Relaxed structures: Fm-3m Cs2ZrCl6(100) on Fm-3m Cs2TeCl6(100)

1 cell of Cs2ZrCl6(100) on 1 of Cs2TeCl6(100), with [011] along [011]; the film is strained by +0.6% and +0.6% in the plane and −0.4% along its normal. The learned potential PET-MAD placed the film on the substrate, for up to three pairs of terminations. DFT then relaxed up to 6 Å on each side of the interface, with the rest of the substrate held and the rest of the film rigid, and the same atoms of each slab alone.

The interface (48 Cl, 16 Cs, 4 Te and 4 Zr atoms), relaxed in r2SCAN+rVV10:
72
Lattice="7.3418 0 0 0 7.3418 0 0 0 56" pbc="T T F"
Cl 3.665 3.672 7.28
Cs 3.669 0.001 7.628
Cl 5.466 1.849 9.928
Cl 1.875 1.853 9.929
Te 3.674 3.671 9.871
Cl 1.876 5.484 9.932
Cl 5.469 5.486 9.926
Cl 3.676 3.669 12.416
Cs 0.005 3.668 12.485
Cs 3.674 7.341 12.558
Cl 7.339 7.338 12.566
Te 0 0 15.128
Cl 1.803 1.803 15.128
Cl 5.539 1.803 15.128
Cl 1.803 5.539 15.128
Cl 5.539 5.539 15.128
Cl 0 0 17.678
Cs 3.671 0 17.724
Cs 0 3.671 17.724
Cl 3.671 3.671 17.77
Cl 1.868 1.868 20.32
Cl 5.474 1.868 20.32
Te 3.671 3.671 20.32
Cl 1.868 5.474 20.32
Cl 5.474 5.474 20.32
Cs 3.671 0.003 22.919
Cs 0.002 3.674 22.925
Cl 3.669 3.669 22.888
Cl 7.34 0.007 22.985
Te 7.338 0.011 25.543
Cl 1.801 1.815 25.543
Cl 5.529 1.812 25.54
Cl 1.803 5.548 25.544
Cl 5.534 5.544 25.535
Cs 3.667 0.01 28.137
Cl 7.334 0.007 28.098
Cs 7.336 3.679 28.139
Cl 3.667 3.68 28.257
Cl 1.918 1.934 30.727
Cl 5.413 1.937 30.729
Zr 3.665 3.686 30.729
Cl 1.913 5.435 30.724
Cl 5.414 5.434 30.726
Cl 3.663 3.688 33.202
Cs 3.667 0.017 33.302
Cs 7.339 3.691 33.306
Cl 7.333 0.018 33.417
Zr 7.334 0.023 35.889
Cl 1.756 1.759 35.887
Cl 5.6 1.789 35.889
Cl 1.726 5.596 35.89
Cl 5.566 5.633 35.888
Cl 7.335 0.023 38.361
Cs 3.663 0.024 38.456
Cs 7.333 3.694 38.458
Cl 3.664 3.693 38.554
Cl 5.397 1.925 41.027
Cl 1.895 1.962 41.026
Zr 3.663 3.694 41.026
Cl 5.427 5.43 41.025
Cl 1.929 5.46 41.026
Cl 3.66 3.692 43.499
Cs 3.66 0.028 43.647
Cs 7.331 3.698 43.585
Cl 7.333 0.025 43.753
Zr 7.33 0.027 46.228
Cl 1.735 1.772 46.211
Cl 5.595 1.785 46.202
Cl 1.719 5.604 46.207
Cl 5.58 5.625 46.207
Cs 7.321 3.698 48.47
Cl 7.328 0.026 48.72

The strained slab of Fm-3m Cs2ZrCl6(100) alone (24 Cl, 8 Cs and 4 Zr atoms), relaxed in r2SCAN+rVV10:
36
Lattice="7.3418 0 0 0 7.3418 0 0 0 33.6" pbc="T T F"
Cl 3.659 3.687 6.537
Cs 3.652 0.022 6.789
Zr 3.665 3.692 9.029
Cl 5.409 5.439 9.044
Cl 1.916 1.944 9.052
Cl 5.395 1.928 9.052
Cl 1.922 5.446 9.052
Cl 3.665 3.693 11.505
Cs 7.337 3.693 11.613
Cs 3.665 0.022 11.669
Cl 7.332 0.018 11.76
Zr 7.334 0.023 14.232
Cl 1.756 1.759 14.231
Cl 5.6 1.789 14.233
Cl 1.726 5.596 14.234
Cl 5.566 5.633 14.232
Cl 7.335 0.023 16.704
Cs 3.663 0.024 16.8
Cs 7.333 3.694 16.802
Cl 3.664 3.693 16.898
Cl 5.397 1.925 19.371
Cl 1.895 1.962 19.369
Zr 3.663 3.694 19.369
Cl 5.427 5.43 19.368
Cl 1.929 5.46 19.37
Cl 3.66 3.692 21.843
Cs 7.331 3.698 21.928
Cs 3.66 0.028 21.99
Cl 7.333 0.025 22.097
Cl 5.595 1.785 24.545
Zr 7.33 0.027 24.571
Cl 1.735 1.772 24.554
Cl 1.719 5.604 24.551
Cl 5.58 5.625 24.55
Cs 7.321 3.698 26.814
Cl 7.328 0.026 27.063
